Relaxed point defects in Y2O2S (P-3m1)

Each is one defect in a periodic cell, named by the atoms that it adds and removes. Nearby atoms may have rearranged, and its site needn't be the most stable one. Unless it was free, the lattice is the bulk crystal's, which may come from another functional.

One interstitial S atom (O24S13Y24, charge -2), loosely relaxed in r2SCAN:
61
Lattice="7.5843 0 -6.6001 -3.7921 6.5682 -6.6001 3.7921 6.5682 6.6001" pbc="T T T"
S 3.795 6.57 -9.903
O 1.685 5.321 -8.985
O 5.923 5.354 -8.981
O 3.77 9.02 -8.986
Y 3.802 4.378 -8.525
Y 1.894 7.657 -8.525
Y 5.687 7.668 -8.522
S 5.689 3.283 -6.599
S 0.005 6.568 -6.604
S 3.795 6.569 -6.58
S 5.69 9.852 -6.603
Y 1.898 5.488 -4.752
Y 5.68 5.465 -4.753
Y 0.093 8.813 -4.75
Y 3.809 8.752 -4.752
Y 3.702 2.239 -4.749
Y 7.58 2.192 -4.683
Y -1.888 5.478 -4.681
Y 7.591 8.653 -4.749
Y 5.694 12.036 -4.682
O 5.452 1.202 -4.222
O 0.073 4.339 -4.177
O 3.784 4.407 -4.165
O 7.589 4.459 -4.179
O 5.673 7.639 -4.165
O 1.929 7.659 -4.165
O -1.671 7.801 -4.221
O 7.607 10.686 -4.222
O 3.725 10.907 -4.177
O 1.933 5.489 -2.454
O 5.661 5.497 -2.456
O 3.789 8.721 -2.454
O 0.013 2.162 -2.438
O 3.727 2.233 -2.427
O 9.503 5.498 -2.439
O 7.585 8.678 -2.427
O 0.071 8.796 -2.428
O 1.869 12.047 -2.438
Y 1.902 1.082 -1.852
Y 0.095 4.328 -1.854
Y 3.8 4.385 -1.873
Y 7.584 4.485 -1.855
Y 1.899 7.657 -1.873
Y 5.683 7.666 -1.873
Y 9.492 7.673 -1.851
Y -0.01 10.949 -1.852
Y 3.705 10.893 -1.853
S 1.922 3.291 0.018
S 5.696 3.307 -0.021
S 0.021 6.553 -0.02
S 3.794 6.569 -0.001
S 7.568 6.584 0.015
S 1.894 9.829 0.017
S 5.67 9.845 -0.019
Y 1.908 5.469 1.87
Y 5.692 5.482 1.87
Y 3.787 8.754 1.87
O 3.802 4.416 2.451
O 1.929 7.638 2.452
O 5.654 7.649 2.452
S 3.795 6.567 6.575

One interstitial Y atom (O24S12Y25, charge +3), loosely relaxed in r2SCAN:
61
Lattice="7.5843 0 -6.6001 -3.7921 6.5682 -6.6001 3.7921 6.5682 6.6001" pbc="T T T"
S 3.795 6.569 -13.145
Y 3.799 6.571 -9.921
O 1.969 5.519 -9.059
O 5.615 5.512 -9.052
O 3.802 8.675 -9.057
Y 3.766 4.148 -8.271
Y 1.713 7.805 -8.274
Y 5.907 7.754 -8.268
S 3.794 6.569 -6.653
S 5.688 3.285 -6.602
S 0.005 6.567 -6.603
S 5.689 9.851 -6.6
Y 7.617 2.434 -4.939
Y -1.699 5.323 -4.94
Y 5.465 11.948 -4.935
Y 3.803 2.174 -4.702
Y 1.94 5.463 -4.728
Y 5.677 5.514 -4.727
Y 3.765 8.726 -4.728
Y -0.014 8.757 -4.702
Y 7.596 8.772 -4.701
O 5.764 1.06 -4.151
O 0.044 4.347 -4.17
O 3.811 4.375 -4.17
O 7.593 4.431 -4.17
O -1.958 7.614 -4.155
O 1.888 7.649 -4.17
O 5.685 7.677 -4.17
O 3.746 10.925 -4.17
O 7.584 11.029 -4.153
O 1.888 5.474 -2.455
O 5.694 5.466 -2.455
O 3.8 8.765 -2.456
O -0.015 2.19 -2.431
O 3.756 2.22 -2.433
O 9.492 5.459 -2.43
O 7.579 8.71 -2.433
O 0.048 8.775 -2.433
O 1.907 12.056 -2.431
Y 1.861 1.107 -1.875
Y -0.007 4.391 -1.901
Y 3.78 4.425 -1.878
Y 7.58 4.367 -1.901
Y 5.658 7.628 -1.876
Y 9.49 7.624 -1.873
Y 1.946 7.652 -1.878
Y 3.81 10.946 -1.901
Y 0.032 10.972 -1.873
S 1.927 3.317 -0.019
S 5.679 3.322 0.014
S 0.044 6.561 0.016
S 3.793 6.568 0
S 7.545 6.575 -0.018
S 1.914 9.809 -0.02
S 5.664 9.822 0.014
Y 1.933 5.507 1.876
Y 5.645 5.485 1.875
Y 3.808 8.71 1.876
O 3.791 4.371 2.454
O 1.895 7.669 2.454
O 5.699 7.662 2.453
